Relaxed surfaces of PdPAs (P213)

Miller indices refer to the conventional cell with roughly a = 5.8 Å. A slab's termination, or an adsorbate's site, needn't be the most stable one. Unless it was free, the lattice is the bulk crystal's, which may come from another functional.

A (100) slab with H added as an adsorbate (As8HP8Pd8), relaxed in r2SCAN with the first 16 atoms held:
25
Lattice="5.8846 0 0 0 5.8846 0 0 0 24.4382" pbc="T T F"
As 0.74 5.019 5.936
P 2.212 2.047 6.071
Pd 2.988 5.843 6.662
Pd 0.085 2.806 6.77
P 5.262 0.56 7.138
As 3.606 3.518 7.151
P 0.667 3.757 8.83
As 2.265 0.81 8.851
Pd 5.816 0.066 9.447
Pd 2.916 3.125 9.557
As 5.232 2.406 10.131
P 3.607 5.349 10.138
P 2.277 2.407 11.801
As 0.653 5.349 11.808
Pd 2.969 0.183 12.382
Pd 0.068 3.008 12.491
P 5.212 0.817 13.093
As 3.619 3.735 13.054
As 2.235 0.709 14.759
P 0.61 3.599 14.827
Pd 5.802 5.857 15.234
Pd 2.894 2.998 15.321
P 3.636 5.139 15.874
As 5.149 2.202 16.076
H 3.37 5.423 17.24

A (100) slab with H added as an adsorbate (As8HP8Pd8), relaxed in r2SCAN with the first 16 atoms held:
25
Lattice="5.8846 0 0 0 5.8846 0 0 0 24.4382" pbc="T T F"
As 0.74 5.019 5.936
P 2.212 2.047 6.071
Pd 2.988 5.843 6.662
Pd 0.085 2.806 6.77
P 5.262 0.56 7.138
As 3.606 3.518 7.151
P 0.667 3.757 8.83
As 2.265 0.81 8.851
Pd 5.816 0.066 9.447
Pd 2.916 3.125 9.557
As 5.232 2.406 10.131
P 3.607 5.349 10.138
P 2.277 2.407 11.801
As 0.653 5.349 11.808
Pd 2.969 0.183 12.382
Pd 0.068 3.008 12.491
P 5.116 0.85 12.971
As 3.676 3.838 12.999
P 0.738 2.448 14.916
Pd 2.82 1.552 15.226
As 5.083 0.778 15.307
P 3.644 3.665 15.305
Pd 5.797 4.418 15.603
As 2.105 5.252 15.944
H 2.414 5.183 17.43

A (100) slab with SH added as an adsorbate (As8HP8Pd8S), relaxed in r2SCAN with the first 16 atoms held:
26
Lattice="5.8846 0 0 0 5.8846 0 0 0 24.4382" pbc="T T F"
As 0.74 5.019 5.936
P 2.212 2.047 6.071
Pd 2.988 5.843 6.662
Pd 0.085 2.806 6.77
P 5.262 0.56 7.138
As 3.606 3.518 7.151
P 0.667 3.757 8.83
As 2.265 0.81 8.851
Pd 5.816 0.066 9.447
Pd 2.916 3.125 9.557
As 5.232 2.406 10.131
P 3.607 5.349 10.138
P 2.277 2.407 11.801
As 0.653 5.349 11.808
Pd 2.969 0.183 12.382
Pd 0.068 3.008 12.491
P 5.21 0.817 13.089
As 3.622 3.736 13.051
As 2.222 0.706 14.749
P 0.61 3.596 14.827
Pd 5.79 5.854 15.227
Pd 2.889 2.994 15.313
P 3.633 5.129 15.883
As 5.142 2.199 16.062
S 3.263 5.306 17.95
H 3.903 0.601 18.12

A (100) slab with SH added as an adsorbate (As8HP8Pd8S), relaxed in r2SCAN with the first 16 atoms held:
26
Lattice="5.8846 0 0 0 5.8846 0 0 0 24.4382" pbc="T T F"
As 0.74 5.019 5.936
P 2.212 2.047 6.071
Pd 2.988 5.843 6.662
Pd 0.085 2.806 6.77
P 5.262 0.56 7.138
As 3.606 3.518 7.151
P 0.667 3.757 8.83
As 2.265 0.81 8.851
Pd 5.816 0.066 9.447
Pd 2.916 3.125 9.557
As 5.232 2.406 10.131
P 3.607 5.349 10.138
P 2.277 2.407 11.801
As 0.653 5.349 11.808
Pd 2.969 0.183 12.382
Pd 0.068 3.008 12.491
P 5.205 0.797 13.072
As 3.619 3.762 13.062
As 2.307 0.676 14.82
P 0.7 3.647 14.755
Pd 5.839 5.823 15.23
Pd 2.918 3.035 15.314
As 5.169 2.198 15.92
P 3.697 5.129 15.966
S 5.637 2.404 18.098
H 4.943 3.548 18.254
